Relaxed point defects in Ag2CaO4 (I41/a)

Each is one defect in a periodic cell, named by the atoms that it adds and removes. Nearby atoms may have rearranged, and its site needn't be the most stable one. Unless it was free, the lattice is the bulk crystal's, which may come from another functional.

O in place of one Ca atom (Ag20Ca9O41, charge -2), loosely relaxed in r2SCAN:
70
Lattice="0 0 -10.0564 8.9076 2.9692 -5.0282 2.9692 -8.9076 -5.0282" pbc="T T T"
O 10.955 -6.206 -18.334
Ag 10.353 -4.465 -17.606
O 7.991 -6.237 -16.932
O 9.796 -2.694 -16.87
Ca 5.876 -7.435 -16.411
O 10.553 -5.369 -15.852
O 7.178 -3.616 -15.829
Ag 8.818 -5.997 -15.134
Ag 8.929 -2.954 -15.088
Ag 8.904 0.035 -15.071
O 7.062 -6.614 -14.405
O 10.56 -2.082 -14.397
O 7.134 -0.583 -14.35
O 4.721 -8.306 -14.336
Ca 5.953 -4.475 -13.859
O 9.524 -5.827 -13.304
O 3.915 -5.651 -13.269
O 8.029 -3.228 -13.315
O 9.714 0.471 -13.287
Ag 4.476 -1.5 -12.577
Ag 7.426 -1.479 -12.575
Ag 4.476 -7.412 -12.548
O 6.822 -5.673 -11.895
O 5.083 -3.251 -11.832
O 10.8 -3.127 -11.782
O 6.818 0.272 -11.831
Ca 8.885 -4.539 -11.377
Ca 2.986 -4.522 -11.255
Ca 8.894 1.577 -11.228
O 4.251 -6.517 -10.796
O 7.722 -2.381 -10.813
O 4.177 -0.612 -10.805
O 1.791 -2.41 -10.745
Ag 5.99 -5.915 -10.09
Ag 5.963 -2.957 -10.061
Ag 5.93 -0.022 -10.061
Ag 0.013 -0.03 -10.042
O 7.754 -5.3 -9.379
O 10.12 -3.566 -9.327
O 4.203 -3.53 -9.321
O 7.684 0.558 -9.32
Ca 2.95 -1.459 -8.8
Ca 8.943 -1.497 -8.791
O 5.28 -6.097 -8.257
O 6.846 -2.676 -8.281
O 5.046 -0.306 -8.28
O 2.381 -7.001 -7.643
Ag 7.44 -4.457 -7.576
Ag 4.476 -4.436 -7.56
Ag 1.442 -4.263 -7.561
Ag 4.429 1.462 -7.577
Ag 7.42 1.461 -7.558
O 3.816 -2.692 -6.813
O 2.078 -0.276 -6.785
O 8.069 -0.287 -6.808
Ca 5.947 -1.491 -6.285
O 4.757 -5.316 -5.79
O 4.717 0.626 -5.777
O 7.161 2.346 -5.776
O 1.201 -3.529 -5.706
Ag 2.993 -5.893 -4.999
Ag 2.977 -2.975 -5.007
Ag 2.962 -0.007 -5.013
O 4.761 -2.388 -4.3
O 1.309 -0.806 -4.285
Ca 5.94 1.499 -3.79
O 3.884 0.255 -3.258
O 2.148 -3.326 -3.213
Ag 1.54 -1.574 -2.474
O 0.974 0.141 -1.709

O in place of one Ca atom (Ag20Ca9O41, charge +3, atomic moments summing to 0.9 μB), loosely relaxed in r2SCAN:
70
Lattice="0 0 -10.0564 8.9076 2.9692 -5.0282 2.9692 -8.9076 -5.0282" pbc="T T T"
Ag 11.847 -5.943 -20.083
O 10.944 -6.186 -18.334
Ag 10.364 -4.434 -17.597
O 7.991 -6.217 -16.88
O 9.77 -2.689 -16.843
Ca 5.906 -7.455 -16.278
O 10.577 -5.393 -15.871
O 7.177 -3.608 -15.82
Ag 8.845 -5.972 -15.123
Ag 8.889 -2.983 -15.074
Ag 8.916 0.005 -15.075
O 7.169 -0.618 -14.362
O 4.696 -8.317 -14.327
O 7.101 -6.554 -14.348
O 10.538 -2.185 -14.334
Ca 5.919 -4.438 -13.82
O 9.584 -5.795 -13.292
O 3.874 -5.691 -13.285
O 8.022 -3.255 -13.301
O 9.779 0.328 -13.309
Ag 4.461 -7.451 -12.559
Ag 4.453 -1.471 -12.577
Ag 7.414 -1.5 -12.582
Ag 10.353 -1.408 -12.511
O 6.8 0.249 -11.856
O 6.833 -5.683 -11.845
O 5.054 -3.218 -11.834
Ca 3.005 -4.467 -11.356
Ca 8.811 1.479 -11.419
Ca 8.958 -4.377 -11.278
O 4.254 -6.522 -10.809
O 1.789 -2.415 -10.764
O 7.677 -2.352 -10.797
O 4.197 -0.595 -10.796
Ag 5.996 -5.914 -10.082
Ag 5.93 -2.961 -10.056
Ag 5.952 0.001 -10.066
O 7.731 -5.314 -9.342
O 4.181 -3.579 -9.32
O 10.124 -3.533 -9.3
O 7.711 0.621 -9.33
O 3.442 -8.118 -9.092
Ca 2.99 -1.473 -8.809
Ca 8.896 -1.481 -8.803
O 6.814 -2.704 -8.28
O 5.085 -0.259 -8.284
O 5.262 -6.081 -8.246
Ag 7.427 -4.452 -7.561
Ag 4.459 1.475 -7.558
Ag 4.437 -4.434 -7.538
Ag 7.426 1.462 -7.54
O 2.066 -6.105 -6.756
O 3.822 -2.716 -6.808
O 2.099 -0.296 -6.793
O 8.07 -0.246 -6.809
Ca 5.963 -1.507 -6.297
O 4.712 -5.304 -5.762
O 4.773 0.589 -5.787
O 7.146 2.348 -5.77
O 1.202 -3.496 -5.732
Ag 3.025 0.024 -5.06
Ag 2.969 -5.904 -5.005
Ag 2.972 -2.938 -5.013
O 4.724 -2.34 -4.304
O 1.089 -0.335 -4.249
Ca 5.944 1.469 -3.776
O 3.826 0.28 -3.259
O 2.086 -3.209 -3.25
Ag 1.495 -1.49 -2.441
O 0.902 0.216 -1.691

O in place of one Ca atom (Ag20Ca9O41, charge +1, atomic moments summing to 2.7 μB), loosely relaxed in r2SCAN:
70
Lattice="0 0 -10.0564 8.9076 2.9692 -5.0282 2.9692 -8.9076 -5.0282" pbc="T T T"
Ag 11.852 -5.941 -20.083
O 10.948 -6.191 -18.334
Ag 10.365 -4.437 -17.604
O 8 -6.213 -16.877
O 9.782 -2.687 -16.848
Ca 5.91 -7.412 -16.317
O 10.593 -5.383 -15.873
O 7.18 -3.604 -15.819
Ag 8.87 -5.956 -15.101
Ag 8.905 -2.973 -15.071
Ag 8.907 0.004 -15.082
O 7.118 -6.556 -14.351
O 7.152 -0.595 -14.362
O 4.703 -8.326 -14.325
O 10.571 -2.194 -14.347
Ca 5.93 -4.453 -13.825
O 3.873 -5.684 -13.289
O 9.643 -5.737 -13.295
O 8.014 -3.239 -13.306
O 9.767 0.328 -13.306
Ag 4.456 -7.441 -12.561
Ag 4.455 -1.481 -12.58
Ag 7.412 -1.485 -12.585
Ag 10.364 -1.421 -12.532
O 6.793 0.263 -11.853
O 6.829 -5.675 -11.842
O 5.053 -3.23 -11.834
Ca 8.82 1.49 -11.389
Ca 2.995 -4.499 -11.311
Ca 8.963 -4.417 -11.333
O 4.237 -6.53 -10.807
O 1.784 -2.419 -10.772
O 7.687 -2.35 -10.807
O 4.183 -0.599 -10.8
Ag 5.97 -5.919 -10.065
Ag 5.941 -2.96 -10.06
Ag 5.938 0.003 -10.064
O 7.719 -5.31 -9.346
O 4.192 -3.58 -9.323
O 10.112 -3.536 -9.309
O 7.7 0.62 -9.332
O 3.462 -8.11 -9.005
Ca 2.983 -1.481 -8.799
Ca 8.902 -1.477 -8.806
O 5.2 -6.148 -8.261
O 6.83 -2.691 -8.284
O 5.062 -0.268 -8.285
Ag 4.447 -4.465 -7.55
Ag 7.431 -4.451 -7.56
Ag 4.449 1.48 -7.555
Ag 7.415 1.492 -7.551
O 2.066 -6.114 -6.76
O 3.829 -2.722 -6.815
O 2.087 -0.29 -6.78
O 8.055 -0.243 -6.814
Ca 5.959 -1.508 -6.301
O 4.71 -5.314 -5.764
O 4.747 0.582 -5.779
O 7.143 2.362 -5.769
O 1.201 -3.488 -5.743
Ag 2.959 -5.909 -5.007
Ag 2.972 -2.937 -5.023
Ag 3.002 0.038 -5.041
O 4.734 -2.358 -4.305
O 1.094 -0.364 -4.233
Ca 5.93 1.498 -3.772
O 3.839 0.279 -3.255
O 2.089 -3.216 -3.248
Ag 1.496 -1.497 -2.441
O 0.932 0.214 -1.681

O in place of one Ca atom (Ag20Ca9O41, charge -1, atomic moments summing to 0.9 μB), loosely relaxed in r2SCAN:
70
Lattice="0 0 -10.0564 8.9076 2.9692 -5.0282 2.9692 -8.9076 -5.0282" pbc="T T T"
O 10.978 -6.211 -18.317
Ag 10.36 -4.465 -17.611
O 8.007 -6.222 -16.891
O 9.768 -2.704 -16.884
Ca 5.921 -7.454 -16.39
O 10.573 -5.326 -15.842
O 7.158 -3.607 -15.82
Ag 8.849 -5.953 -15.103
Ag 8.905 -2.945 -15.094
Ag 8.899 0.033 -15.074
O 7.098 -6.585 -14.377
O 10.542 -2.068 -14.43
O 7.134 -0.58 -14.347
Ca 5.957 -4.462 -13.841
O 3.875 -5.665 -13.309
O 9.573 -5.747 -13.267
O 8.04 -3.218 -13.302
O 9.731 0.435 -13.28
Ag 4.466 -7.422 -12.559
Ag 4.471 -1.503 -12.572
Ag 7.422 -1.47 -12.572
Ag 10.334 -1.321 -12.634
O 6.797 -5.674 -11.87
O 10.924 -3.177 -11.923
O 5.07 -3.257 -11.829
O 6.823 0.278 -11.824
Ca 2.975 -4.504 -11.282
Ca 8.833 -4.521 -11.319
Ca 8.892 1.579 -11.223
O 4.219 -6.51 -10.815
O 1.779 -2.409 -10.754
O 7.707 -2.373 -10.804
O 4.194 -0.622 -10.792
Ag 5.952 -5.929 -10.07
Ag 5.95 -2.966 -10.054
Ag 5.939 -0.004 -10.05
Ag 0.034 -0.038 -10.028
O 10.144 -3.579 -9.358
O 7.719 -5.322 -9.345
O 4.196 -3.552 -9.312
O 1.775 0.59 -9.302
O 7.689 0.594 -9.314
Ca 2.974 -1.46 -8.796
Ca 8.921 -1.486 -8.795
O 5.201 -6.136 -8.255
O 6.833 -2.688 -8.277
O 5.058 -0.286 -8.27
O 2.411 -7.044 -7.791
Ag 7.424 -4.46 -7.557
Ag 4.47 -4.448 -7.55
Ag 4.438 1.475 -7.558
Ag 7.429 1.5 -7.548
O 3.821 -2.701 -6.814
O 2.084 -0.262 -6.777
O 8.056 -0.259 -6.805
Ca 5.937 -1.48 -6.282
O 4.747 -5.354 -5.776
O 4.716 0.633 -5.766
O 7.176 2.38 -5.766
O 1.217 -3.595 -5.749
Ag 3.007 -5.958 -5.02
Ag 2.973 -2.99 -5.023
Ag 2.964 -0.001 -4.999
O 4.739 -2.389 -4.298
O 1.305 -0.79 -4.281
Ca 5.94 1.499 -3.777
O 2.125 -3.324 -3.237
O 3.889 0.256 -3.247
Ag 1.54 -1.57 -2.483
O 0.992 0.142 -1.695

Ag in place of one O atom (Ag21Ca10O39, charge +1), relaxed in r2SCAN:
70
Lattice="0 0 -10.0564 8.9076 2.9692 -5.0282 2.9692 -8.9076 -5.0282" pbc="T T T"
Ag 10.351 -4.487 -17.657
O 9.778 -2.727 -16.891
O 8.078 -6.189 -16.838
Ca 6.284 -7.401 -16.128
O 10.635 -5.414 -15.931
O 7.111 -3.59 -15.817
Ag 8.945 -5.928 -15.056
Ag 8.85 -2.94 -15.12
Ag 8.906 -0.009 -15.052
Ag 8.913 2.834 -15.048
O 10.584 -2.233 -14.423
O 7.146 -0.612 -14.326
O 7.224 -6.487 -14.244
Ca 5.935 -4.422 -13.803
O 3.86 -5.671 -13.35
O 9.89 -5.634 -13.322
O 8.023 -3.232 -13.319
O 9.775 0.288 -13.266
O 7.956 2.628 -13.255
Ag 4.471 -7.43 -12.632
Ag 7.417 -1.496 -12.554
Ag 4.448 -1.481 -12.54
O 6.845 -5.663 -11.797
O 5.062 -3.243 -11.837
O 6.818 0.245 -11.799
Ca 2.953 -4.368 -11.394
Ca 8.914 -4.46 -11.312
Ca 8.906 1.446 -11.304
O 4.197 -6.45 -10.918
O 7.692 -2.385 -10.785
O 1.765 -2.373 -10.731
O 4.233 -0.645 -10.726
Ag 5.922 -5.941 -10.057
Ag 5.935 -2.99 -10.053
Ag 5.989 -0.029 -10.003
O 10.107 -3.576 -9.352
O 1.795 0.553 -9.374
Ca 2.764 -7.21 -9.349
O 7.67 -5.371 -9.29
O 4.178 -3.603 -9.319
O 7.744 0.605 -9.306
Ca 2.984 -1.51 -8.755
Ca 8.921 -1.483 -8.786
O 4.95 -6.267 -8.3
O 6.806 -2.717 -8.278
O 5.087 -0.262 -8.226
Ag 1.486 -4.439 -7.552
Ag 4.447 -4.481 -7.541
Ag 7.402 -4.461 -7.533
Ag 4.483 1.48 -7.468
Ag 7.463 1.487 -7.536
Ag 3.793 -7.816 -7.034
O 2.105 -6.238 -6.848
O 3.88 -2.717 -6.8
O 8.027 -0.278 -6.78
O 2.052 -0.25 -6.747
Ca 5.928 -1.485 -6.267
O 4.742 -5.406 -5.785
O 1.239 -3.602 -5.756
O 7.129 2.346 -5.766
O 4.687 0.559 -5.712
Ag 2.959 -5.931 -5.034
Ag 2.978 -2.96 -5.027
Ag 2.912 0.046 -4.949
O 4.71 -2.338 -4.273
O 1.128 -0.352 -4.122
Ca 5.921 1.451 -3.761
O 2.088 -3.226 -3.274
O 3.81 0.289 -3.168
Ag 1.46 -1.412 -2.409

Ag in place of one O atom (Ag21Ca10O39, charge +3), loosely relaxed in r2SCAN:
70
Lattice="0 0 -10.0564 8.9076 2.9692 -5.0282 2.9692 -8.9076 -5.0282" pbc="T T T"
Ag 10.345 -4.464 -17.687
O 9.776 -2.728 -16.898
O 8.1 -6.183 -16.846
Ca 6.336 -7.385 -16.087
O 10.65 -5.419 -15.971
O 7.105 -3.605 -15.817
Ag 8.971 -5.93 -15.067
Ag 8.835 -2.94 -15.128
Ag 8.897 -0.015 -15.055
Ag 8.872 2.841 -15.046
O 10.558 -2.193 -14.445
O 7.149 -0.595 -14.324
O 7.262 -6.482 -14.223
Ca 5.952 -4.421 -13.801
O 3.866 -5.677 -13.386
O 9.914 -5.635 -13.33
O 8.026 -3.219 -13.323
O 9.788 0.281 -13.279
O 7.942 2.646 -13.288
Ag 4.461 -7.424 -12.639
Ag 7.418 -1.488 -12.556
Ag 4.452 -1.477 -12.517
O 6.84 -5.665 -11.804
O 5.071 -3.234 -11.832
O 6.81 0.25 -11.8
Ca 2.987 -4.392 -11.374
Ca 8.891 -4.442 -11.327
Ca 8.896 1.418 -11.33
O 4.192 -6.459 -10.929
O 7.68 -2.374 -10.788
O 1.759 -2.383 -10.741
O 4.247 -0.647 -10.7
Ag 5.916 -5.925 -10.076
Ag 5.93 -2.984 -10.044
Ag 6.006 -0.022 -9.992
Ca 2.7 -7.159 -9.368
O 10.108 -3.56 -9.375
O 1.745 0.519 -9.389
O 7.659 -5.367 -9.298
O 4.173 -3.587 -9.304
O 7.77 0.621 -9.303
Ca 8.879 -1.515 -8.81
Ca 3.026 -1.504 -8.715
O 4.94 -6.248 -8.335
O 6.791 -2.72 -8.268
O 5.119 -0.252 -8.208
Ag 1.495 -4.446 -7.561
Ag 4.452 -4.485 -7.543
Ag 7.396 -4.464 -7.536
Ag 4.492 1.48 -7.453
Ag 7.484 1.499 -7.537
Ag 3.866 -7.814 -7.108
O 2.12 -6.271 -6.879
O 3.888 -2.734 -6.765
O 8.038 -0.266 -6.785
O 2.036 -0.23 -6.714
Ca 5.935 -1.496 -6.26
O 4.746 -5.468 -5.819
O 1.259 -3.611 -5.76
O 7.119 2.356 -5.764
O 4.651 0.544 -5.696
Ag 2.966 -5.962 -5.066
Ag 2.983 -2.955 -5.011
Ag 2.893 0.069 -4.91
O 4.702 -2.327 -4.251
O 1.14 -0.287 -3.974
Ca 5.882 1.451 -3.756
O 2.072 -3.262 -3.259
O 3.751 0.282 -3.115
Ag 1.473 -1.519 -2.423

Ag in place of one O atom (Ag21Ca10O39, charge -1), relaxed in r2SCAN:
70
Lattice="0 0 -10.0564 8.9076 2.9692 -5.0282 2.9692 -8.9076 -5.0282" pbc="T T T"
Ag 10.348 -4.517 -17.646
O 9.779 -2.719 -16.905
O 8.064 -6.212 -16.836
Ca 6.255 -7.422 -16.14
O 10.63 -5.412 -15.899
O 7.104 -3.598 -15.82
Ag 8.851 -2.94 -15.133
Ag 8.93 -5.944 -15.048
Ag 8.908 -0.009 -15.05
Ag 8.93 2.82 -15.034
O 10.594 -2.237 -14.451
O 7.137 -0.631 -14.338
O 7.202 -6.514 -14.248
Ca 5.937 -4.445 -13.805
O 3.869 -5.686 -13.345
O 9.879 -5.644 -13.309
O 8.029 -3.261 -13.323
O 9.756 0.301 -13.259
O 7.923 2.575 -13.206
Ag 4.491 -7.441 -12.627
Ag 7.424 -1.514 -12.564
Ag 10.386 -1.479 -12.591
Ag 4.445 -1.501 -12.549
O 6.844 -5.665 -11.798
O 5.068 -3.261 -11.841
O 6.831 0.229 -11.808
Ca 2.946 -4.387 -11.399
Ca 8.944 -4.49 -11.313
Ca 8.9 1.459 -11.297
O 4.193 -6.45 -10.905
O 7.71 -2.409 -10.794
O 1.783 -2.408 -10.7
O 4.224 -0.658 -10.737
Ag 5.927 -5.952 -10.054
Ag 5.948 -3.001 -10.058
Ag 5.991 -0.048 -10.005
O 10.109 -3.602 -9.368
O 1.847 0.554 -9.366
Ca 2.762 -7.205 -9.338
O 7.684 -5.395 -9.3
O 4.19 -3.616 -9.326
O 7.76 0.588 -9.309
Ca 2.971 -1.525 -8.767
Ca 8.946 -1.495 -8.791
O 4.97 -6.285 -8.292
O 6.819 -2.718 -8.285
O 5.077 -0.291 -8.221
Ag 4.456 -4.49 -7.543
Ag 7.401 -4.477 -7.539
Ag 4.479 1.455 -7.461
Ag 7.463 1.474 -7.534
Ag 3.765 -7.878 -7.055
O 2.138 -6.252 -6.879
O 3.883 -2.72 -6.815
O 2.066 -0.278 -6.753
O 8.027 -0.299 -6.783
Ca 5.928 -1.498 -6.273
O 4.763 -5.403 -5.776
O 1.23 -3.61 -5.755
O 7.104 2.328 -5.771
O 4.7 0.525 -5.702
Ag 2.972 -5.962 -5.043
Ag 2.985 -3.005 -5.026
Ag 2.913 0.024 -4.951
O 4.73 -2.371 -4.278
O 1.118 -0.341 -4.151
Ca 5.937 1.436 -3.765
O 2.118 -3.331 -3.282
O 3.821 0.276 -3.172
Ag 1.477 -1.449 -2.42

Ag in place of one O atom (Ag21Ca10O39, charge +2, atomic moments summing to 0.9 μB), loosely relaxed in r2SCAN:
70
Lattice="0 0 -10.0564 8.9076 2.9692 -5.0282 2.9692 -8.9076 -5.0282" pbc="T T T"
Ag 10.347 -4.473 -17.676
O 9.778 -2.728 -16.895
O 8.093 -6.185 -16.846
Ca 6.318 -7.397 -16.108
O 10.647 -5.419 -15.957
O 7.107 -3.599 -15.819
Ag 8.962 -5.928 -15.066
Ag 8.84 -2.941 -15.125
Ag 8.898 2.831 -15.053
Ag 8.901 -0.016 -15.05
O 10.566 -2.211 -14.432
O 7.144 -0.604 -14.327
O 7.247 -6.484 -14.237
Ca 5.943 -4.424 -13.802
O 3.863 -5.677 -13.371
O 9.905 -5.636 -13.329
O 8.022 -3.224 -13.324
O 9.774 0.281 -13.267
O 7.951 2.642 -13.282
Ag 4.464 -7.43 -12.632
Ag 7.414 -1.492 -12.556
Ag 4.453 -1.478 -12.528
O 6.843 -5.663 -11.806
O 5.063 -3.241 -11.836
O 6.813 0.248 -11.801
Ca 2.97 -4.38 -11.38
Ca 8.901 -4.45 -11.322
Ca 8.896 1.426 -11.324
O 4.192 -6.452 -10.926
O 7.685 -2.38 -10.79
O 1.765 -2.387 -10.722
O 4.242 -0.649 -10.711
Ag 5.919 -5.93 -10.072
Ag 5.931 -2.986 -10.051
Ag 5.998 -0.027 -9.997
Ca 2.727 -7.18 -9.358
O 10.108 -3.565 -9.365
O 1.769 0.527 -9.376
O 7.664 -5.365 -9.298
O 4.176 -3.592 -9.309
O 7.757 0.613 -9.306
Ca 8.895 -1.501 -8.799
Ca 3.005 -1.513 -8.73
O 4.94 -6.253 -8.329
O 6.799 -2.717 -8.276
O 5.102 -0.257 -8.217
Ag 1.489 -4.444 -7.553
Ag 4.449 -4.485 -7.543
Ag 7.398 -4.462 -7.537
Ag 4.486 1.48 -7.464
Ag 7.476 1.492 -7.539
Ag 3.838 -7.814 -7.072
O 2.112 -6.258 -6.865
O 3.882 -2.728 -6.78
O 8.034 -0.272 -6.781
O 2.033 -0.239 -6.715
Ca 5.929 -1.49 -6.263
O 4.745 -5.452 -5.809
O 1.249 -3.608 -5.755
O 7.129 2.353 -5.768
O 4.667 0.55 -5.708
Ag 2.965 -5.95 -5.053
Ag 2.98 -2.954 -5.018
Ag 2.903 0.067 -4.919
O 4.705 -2.331 -4.262
O 1.14 -0.29 -4.012
Ca 5.897 1.45 -3.763
O 2.078 -3.24 -3.265
O 3.796 0.293 -3.141
Ag 1.473 -1.462 -2.395

Ca in place of one O atom (Ag20Ca11O39, charge +2), loosely relaxed in r2SCAN:
70
Lattice="0 0 -10.0564 8.9076 2.9692 -5.0282 2.9692 -8.9076 -5.0282" pbc="T T T"
Ag 10.355 -4.51 -17.702
O 9.801 -2.771 -16.879
O 8.11 -6.193 -16.839
Ca 6.505 -7.503 -15.956
O 10.67 -5.494 -16.013
O 7.105 -3.617 -15.823
Ag 9.011 -5.938 -15.065
Ag 8.846 -2.979 -15.12
Ag 8.954 2.673 -15.141
Ag 8.864 -0.1 -15.032
O 10.577 -2.274 -14.412
O 7.092 -0.643 -14.315
O 7.315 -6.459 -14.188
Ca 5.954 -4.424 -13.817
O 3.888 -5.665 -13.385
O 7.965 2.636 -13.351
O 9.975 -5.648 -13.341
O 8.023 -3.256 -13.32
O 9.744 0.214 -13.252
Ag 4.477 -7.45 -12.698
Ag 7.398 -1.53 -12.553
Ag 10.385 -1.526 -12.57
Ag 4.421 -1.499 -12.519
O 5.076 -3.257 -11.853
O 6.9 -5.658 -11.834
O 6.791 0.207 -11.794
Ca 2.964 -4.39 -11.42
Ca 8.88 1.379 -11.365
Ca 8.936 -4.474 -11.322
O 4.234 -6.458 -10.998
O 7.701 -2.413 -10.789
O 1.744 -2.502 -10.667
O 4.268 -0.742 -10.669
Ag 5.95 -5.896 -10.146
Ag 5.939 -2.996 -10.059
Ag 6.024 -0.084 -9.974
Ca 2.741 -7.234 -9.486
O 1.804 0.544 -9.505
O 10.098 -3.555 -9.357
O 7.678 -5.368 -9.312
O 4.165 -3.543 -9.323
O 7.779 0.58 -9.323
Ca 8.918 -1.503 -8.768
Ca 2.97 -1.535 -8.713
O 4.917 -6.16 -8.476
O 6.795 -2.737 -8.277
O 5.092 -0.286 -8.2
Ag 4.445 -4.449 -7.58
Ag 7.466 1.445 -7.558
Ag 7.4 -4.477 -7.542
Ag 4.507 1.458 -7.438
Ca 4.031 -7.524 -7.078
O 2.141 -6.291 -6.857
O 3.866 -2.727 -6.777
O 7.996 -0.328 -6.776
O 1.995 -0.248 -6.703
Ca 5.905 -1.505 -6.248
O 4.74 -5.572 -5.889
O 1.236 -3.644 -5.751
O 7.119 2.285 -5.801
O 4.618 0.525 -5.676
Ag 2.946 -5.924 -5.031
Ag 2.957 -2.962 -5.014
Ag 2.843 0.076 -4.867
O 4.677 -2.328 -4.262
O 1.104 -0.175 -3.846
Ca 5.891 1.437 -3.768
O 2.077 -3.208 -3.264
O 3.726 0.307 -3.068
Ag 1.396 -1.465 -2.262

Ca in place of one O atom (Ag20Ca11O39, charge +4), loosely relaxed in r2SCAN:
70
Lattice="0 0 -10.0564 8.9076 2.9692 -5.0282 2.9692 -8.9076 -5.0282" pbc="T T T"
O 10.873 -6.255 -18.342
Ag 10.337 -4.464 -17.712
O 9.798 -2.746 -16.879
O 8.115 -6.198 -16.816
O 10.667 -5.482 -16.037
Ca 6.494 -7.462 -15.91
O 7.108 -3.63 -15.805
Ag 9.03 -5.94 -15.054
Ag 8.845 -2.977 -15.118
Ag 8.867 -0.094 -15.053
Ag 8.889 2.669 -15.041
O 10.576 -2.249 -14.437
O 7.127 -0.645 -14.305
O 7.348 -6.449 -14.15
Ca 5.972 -4.413 -13.791
O 3.889 -5.649 -13.4
O 10.012 -5.653 -13.327
O 8.042 -3.249 -13.311
O 9.781 0.231 -13.292
Ag 4.483 -7.423 -12.709
Ag 10.402 -1.518 -12.593
Ag 4.41 -1.483 -12.497
Ag 7.416 -1.526 -12.542
O 6.904 -5.658 -11.814
O 5.085 -3.229 -11.842
O 6.806 0.211 -11.786
Ca 2.992 -4.387 -11.378
Ca 8.924 -4.451 -11.322
Ca 8.917 1.375 -11.329
O 4.237 -6.453 -11.011
O 1.684 -2.38 -10.762
O 7.689 -2.406 -10.777
O 4.273 -0.711 -10.655
Ag 5.946 -5.9 -10.138
Ag 5.931 -2.993 -10.044
Ag 6.035 -0.068 -9.966
Ca 2.731 -7.213 -9.497
O 1.742 0.521 -9.497
O 10.101 -3.534 -9.37
O 7.664 -5.386 -9.286
O 4.154 -3.542 -9.316
O 7.792 0.594 -9.302
Ca 8.872 -1.543 -8.795
Ca 3.024 -1.511 -8.685
O 4.869 -6.179 -8.498
O 6.776 -2.754 -8.256
O 5.134 -0.269 -8.18
Ag 4.439 -4.471 -7.585
Ag 7.39 -4.491 -7.522
Ag 7.485 1.451 -7.533
Ag 4.535 1.465 -7.408
Ca 4.04 -7.555 -7.104
O 2.155 -6.294 -6.875
O 3.893 -2.745 -6.759
O 8.005 -0.325 -6.783
O 2.042 -0.225 -6.752
Ca 5.918 -1.522 -6.24
O 4.743 -5.614 -5.91
O 1.262 -3.646 -5.771
O 7.109 2.278 -5.754
O 4.631 0.519 -5.65
Ag 2.953 -5.929 -5.048
Ag 2.978 -2.971 -5.019
Ag 2.845 0.068 -4.908
O 4.669 -2.31 -4.238
O 1.08 -0.285 -4.002
Ca 5.847 1.415 -3.73
O 2.084 -3.3 -3.282
O 3.594 0.278 -3.033
Ag 1.394 -1.56 -2.467

Ca in place of one O atom (Ag20Ca11O39, charge +3, atomic moments summing to 0.8 μB), loosely relaxed in r2SCAN:
70
Lattice="0 0 -10.0564 8.9076 2.9692 -5.0282 2.9692 -8.9076 -5.0282" pbc="T T T"
O 10.897 -6.263 -18.369
Ag 10.344 -4.483 -17.714
O 9.803 -2.76 -16.88
O 8.116 -6.192 -16.828
O 10.673 -5.489 -16.036
Ca 6.499 -7.471 -15.927
O 7.105 -3.62 -15.813
Ag 9.027 -5.938 -15.062
Ag 8.846 -2.979 -15.119
Ag 8.913 2.672 -15.096
Ag 8.865 -0.097 -15.041
O 10.577 -2.263 -14.425
O 7.108 -0.638 -14.309
O 7.339 -6.448 -14.167
Ca 5.965 -4.412 -13.8
O 3.889 -5.661 -13.395
O 10.001 -5.652 -13.336
O 8.033 -3.247 -13.316
O 9.761 0.22 -13.269
Ag 4.482 -7.441 -12.705
Ag 10.397 -1.525 -12.582
Ag 4.414 -1.484 -12.505
Ag 7.405 -1.524 -12.546
O 6.908 -5.654 -11.823
O 5.078 -3.238 -11.846
O 6.799 0.212 -11.787
Ca 2.986 -4.395 -11.394
Ca 8.93 -4.456 -11.324
Ca 8.903 1.369 -11.334
O 4.24 -6.459 -11.008
O 7.694 -2.407 -10.782
O 1.723 -2.459 -10.713
O 4.265 -0.72 -10.661
Ag 5.952 -5.898 -10.144
Ag 5.935 -2.992 -10.051
Ag 6.026 -0.075 -9.968
Ca 2.738 -7.226 -9.496
O 1.766 0.525 -9.505
O 10.101 -3.538 -9.368
O 7.673 -5.374 -9.298
O 4.161 -3.543 -9.316
O 7.782 0.586 -9.31
Ca 8.884 -1.528 -8.784
Ca 2.995 -1.523 -8.696
O 4.892 -6.169 -8.494
O 6.784 -2.744 -8.266
O 5.108 -0.276 -8.189
Ag 4.443 -4.464 -7.582
Ag 7.394 -4.482 -7.53
Ag 7.477 1.447 -7.544
Ag 4.521 1.465 -7.423
Ca 4.046 -7.549 -7.103
O 2.155 -6.297 -6.872
O 3.879 -2.74 -6.766
O 8 -0.327 -6.778
O 2.013 -0.242 -6.727
Ca 5.909 -1.509 -6.24
O 4.746 -5.602 -5.904
O 1.254 -3.651 -5.758
O 7.108 2.284 -5.777
O 4.62 0.525 -5.664
Ag 2.955 -5.93 -5.045
Ag 2.968 -2.961 -5.016
Ag 2.84 0.071 -4.886
O 4.673 -2.315 -4.248
O 1.088 -0.236 -3.918
Ca 5.855 1.422 -3.747
O 2.078 -3.257 -3.271
O 3.657 0.301 -3.049
Ag 1.4 -1.52 -2.357
